Relaxed structures: Fm-3m KBr(110) on I-42d CuGaS2(110)

4 cells of KBr(110) on 3 of CuGaS2(110), with [001] along [1-11]; the film is strained by −0.7% and −2.1% in the plane and +1.1% along its normal. The learned potential PET-MAD placed the film on the substrate, for up to three pairs of terminations. DFT then relaxed up to 6 Å on each side of the interface, with the rest of the substrate held and the rest of the film rigid, and the same atoms of each slab alone.

The interface (32 Br, 36 Cu, 36 Ga, 32 K and 72 S atoms), relaxed in r2SCAN+rVV10:
208
Lattice="6.4373 0 0 0.2435 18.2918 0 0 0 53.76" pbc="T T F"
S 3.248 2.337 6.85
S 1.183 8.434 6.85
S 5.556 14.531 6.85
S 5.389 5.406 7.174
S 3.324 11.504 7.174
S 1.26 17.601 7.174
Ga 2.929 0.373 7.694
Cu 5.068 3.237 7.703
Ga 0.864 6.47 7.694
Cu 3.003 9.334 7.703
Ga 5.237 12.568 7.694
Cu 0.939 15.431 7.703
Cu 2.353 2.87 8.871
Cu 0.289 8.968 8.871
Cu 4.661 15.065 8.871
S 2.195 5.25 9.049
Ga 4.312 6.092 9.046
S 6.568 11.347 9.049
Ga 2.247 12.189 9.046
S 4.503 17.445 9.049
Ga 6.62 18.287 9.046
S 0.088 2.283 9.082
S 4.461 8.38 9.082
S 2.397 14.477 9.082
S 3.263 2.287 10.915
Ga 5.424 3.061 10.925
S 5.42 5.346 10.933
Cu 1.143 6.093 10.911
S 1.199 8.384 10.915
Ga 3.359 9.158 10.925
S 3.355 11.443 10.933
Cu 5.516 12.19 10.911
S 5.572 14.482 10.915
Ga 1.295 15.255 10.925
S 1.29 17.541 10.933
Cu 3.451 18.287 10.911
Cu 0 0 12.802
S 6.467 2.285 12.803
Ga 2.186 3.049 12.802
S 2.218 5.337 12.8
Cu 4.373 6.097 12.802
S 4.402 8.382 12.803
Ga 0.122 9.146 12.802
S 0.153 11.434 12.8
Cu 2.308 12.194 12.802
S 2.337 14.48 12.803
Ga 4.495 15.243 12.802
S 4.526 17.531 12.8
Ga 3.219 0 14.677
S 3.25 2.288 14.679
Cu 5.405 3.049 14.677
S 5.434 5.334 14.676
Ga 1.154 6.097 14.677
S 1.185 8.385 14.679
Cu 3.34 9.146 14.677
S 3.37 11.431 14.676
Ga 5.527 12.194 14.677
S 5.558 14.482 14.679
Cu 1.276 15.243 14.677
S 1.305 17.528 14.676
Ga 0 0 16.553
S 0.031 2.288 16.551
Cu 2.186 3.049 16.553
S 2.216 5.334 16.555
Ga 4.373 6.097 16.553
S 4.404 8.385 16.551
Cu 0.122 9.146 16.553
S 6.588 11.431 16.555
Ga 2.308 12.194 16.553
S 2.34 14.482 16.551
Cu 4.495 15.243 16.553
S 4.524 17.528 16.555
Cu 3.219 0 18.429
S 3.248 2.285 18.427
Ga 5.405 3.049 18.429
S 5.436 5.337 18.431
Cu 1.154 6.097 18.429
S 1.183 8.382 18.427
Ga 3.34 9.146 18.429
S 3.372 11.434 18.431
Cu 5.527 12.194 18.429
S 5.556 14.48 18.427
Ga 1.276 15.243 18.429
S 1.307 17.531 18.431
Cu 0 0 20.305
S 6.467 2.285 20.306
Ga 2.186 3.049 20.305
S 2.218 5.337 20.303
Cu 4.373 6.097 20.305
S 4.402 8.382 20.306
Ga 0.122 9.146 20.305
S 0.153 11.434 20.303
Cu 2.308 12.194 20.305
S 2.337 14.48 20.306
Ga 4.495 15.243 20.305
S 4.526 17.531 20.303
Ga 3.219 0 22.18
S 3.25 2.288 22.182
Cu 5.405 3.049 22.18
S 5.434 5.334 22.179
Ga 1.154 6.097 22.18
S 1.185 8.385 22.182
Cu 3.34 9.146 22.18
S 3.37 11.431 22.179
Ga 5.527 12.194 22.18
S 5.558 14.482 22.182
Cu 1.276 15.243 22.18
S 1.305 17.528 22.179
S 6.444 2.278 24.018
Cu 2.147 3.059 24.039
Ga 4.386 6.145 24.031
S 2.35 14.482 24.044
S 2.234 5.35 24.057
S 4.409 8.416 24.064
Cu 0.152 9.143 24.094
S 0.154 11.438 24.078
Ga 2.317 12.19 24.058
Cu 4.511 15.231 24.08
S 4.528 17.523 24.067
Ga 0.25 18.276 24.059
Ga 5.303 3.079 25.839
S 3.209 2.186 25.873
S 5.472 5.353 25.881
S 3.429 11.418 25.92
Ga 1.304 15.222 25.945
S 1.34 17.521 25.937
S 1.191 8.345 25.973
Ga 3.352 9.111 25.988
S 5.582 14.475 25.952
Cu 3.565 18.165 26.046
Cu 1.241 6.009 26.056
Cu 5.657 12.165 26.064
Ga 1.809 3.42 27.111
Cu 1.836 12.296 27.211
Cu 6.037 0.149 27.314
Cu 4.169 6.221 27.462
S 6.36 2.354 27.701
Ga 6.52 9.26 27.771
S 2.376 14.433 27.792
Ga 4.504 15.345 27.761
S 4.392 8.409 27.89
S 2.226 5.345 27.992
S 6.447 11.464 28.077
S 4.405 17.562 28.059
K 3.449 11.053 29.727
Br 1.112 8.587 29.862
Br 5.411 14.561 29.913
K 3.941 2.015 30.043
K 1.985 16.51 30.02
Br 5.516 5.206 30.534
Br 0.41 0.916 30.823
K 2.363 5.681 30.949
Br 3.04 12.313 32.725
K 6.024 7.696 32.796
K 6.263 12.441 32.894
Br 2.965 3.227 32.963
K 6.192 3.217 32.978
Br 3.027 16.874 32.984
K 6.189 17.022 32.987
Br 2.857 7.887 33.067
K 2.849 0.95 35.242
Br 6.068 0.95 35.242
K 2.91 5.523 35.242
Br 6.128 5.523 35.242
K 2.971 10.096 35.242
Br 6.189 10.096 35.242
K 3.031 14.669 35.242
Br 6.25 14.669 35.242
Br 2.879 3.237 37.58
K 6.098 3.237 37.58
Br 2.94 7.81 37.58
K 6.159 7.81 37.58
Br 3.001 12.383 37.58
K 6.22 12.383 37.58
Br 3.062 16.956 37.58
K 6.281 16.956 37.58
K 2.849 0.95 39.919
Br 6.068 0.95 39.919
K 2.91 5.523 39.919
Br 6.128 5.523 39.919
K 2.971 10.096 39.919
Br 6.189 10.096 39.919
K 3.031 14.669 39.919
Br 6.25 14.669 39.919
Br 2.879 3.237 42.258
K 6.098 3.237 42.258
Br 2.94 7.81 42.258
K 6.159 7.81 42.258
Br 3.001 12.383 42.258
K 6.22 12.383 42.258
Br 3.062 16.956 42.258
K 6.281 16.956 42.258
K 2.852 0.952 44.638
Br 6.072 0.952 44.6
K 2.913 5.525 44.638
Br 6.133 5.525 44.6
K 2.974 10.098 44.638
Br 6.194 10.098 44.6
K 3.035 14.671 44.638
Br 6.255 14.671 44.6
K 6.095 3.235 46.846
K 6.155 7.808 46.846
K 6.216 12.381 46.846
K 6.277 16.954 46.846
Br 2.878 3.242 46.908
Br 2.939 7.815 46.908
Br 3 12.388 46.908
Br 3.061 16.961 46.908

The strained slab of Fm-3m KBr(110) alone (32 Br and 32 K atoms), relaxed in r2SCAN+rVV10:
64
Lattice="6.4373 0 0 0.2435 18.2918 0 0 0 30.24" pbc="T T F"
K 2.856 0.955 7.024
Br 6.077 0.957 6.963
K 2.917 5.528 7.024
Br 6.138 5.53 6.963
K 2.978 10.101 7.024
Br 6.199 10.103 6.963
K 3.039 14.674 7.024
Br 6.26 14.676 6.963
K 6.109 3.242 9.23
K 6.17 7.815 9.23
K 6.231 12.387 9.23
K 6.292 16.96 9.23
Br 2.889 3.244 9.269
Br 2.95 7.817 9.269
Br 3.011 12.39 9.269
Br 3.072 16.963 9.269
K 2.861 0.955 11.611
Br 6.079 0.955 11.611
K 2.921 5.528 11.611
Br 6.14 5.528 11.611
K 2.982 10.101 11.611
Br 6.201 10.101 11.611
K 3.043 14.674 11.611
Br 6.262 14.674 11.611
Br 2.891 3.242 13.949
K 6.11 3.242 13.949
Br 2.952 7.815 13.949
K 6.17 7.815 13.949
Br 3.013 12.388 13.949
K 6.231 12.388 13.949
Br 3.074 16.961 13.949
K 6.292 16.961 13.949
K 2.861 0.955 16.288
Br 6.079 0.955 16.288
K 2.921 5.528 16.288
Br 6.14 5.528 16.288
K 2.982 10.101 16.288
Br 6.201 10.101 16.288
K 3.043 14.674 16.288
Br 6.262 14.674 16.288
Br 2.891 3.242 18.627
K 6.11 3.242 18.627
Br 2.952 7.815 18.627
K 6.17 7.815 18.627
Br 3.013 12.388 18.627
K 6.231 12.388 18.627
Br 3.074 16.961 18.627
K 6.292 16.961 18.627
K 2.864 0.957 21.007
Br 6.084 0.957 20.969
K 2.925 5.53 21.007
Br 6.145 5.53 20.969
K 2.985 10.103 21.007
Br 6.206 10.103 20.969
K 3.046 14.676 21.007
Br 6.267 14.676 20.969
K 6.106 3.24 23.215
K 6.167 7.813 23.215
K 6.228 12.386 23.215
K 6.289 16.959 23.215
Br 2.89 3.247 23.277
Br 2.951 7.82 23.277
Br 3.012 12.393 23.277
Br 3.072 16.966 23.277
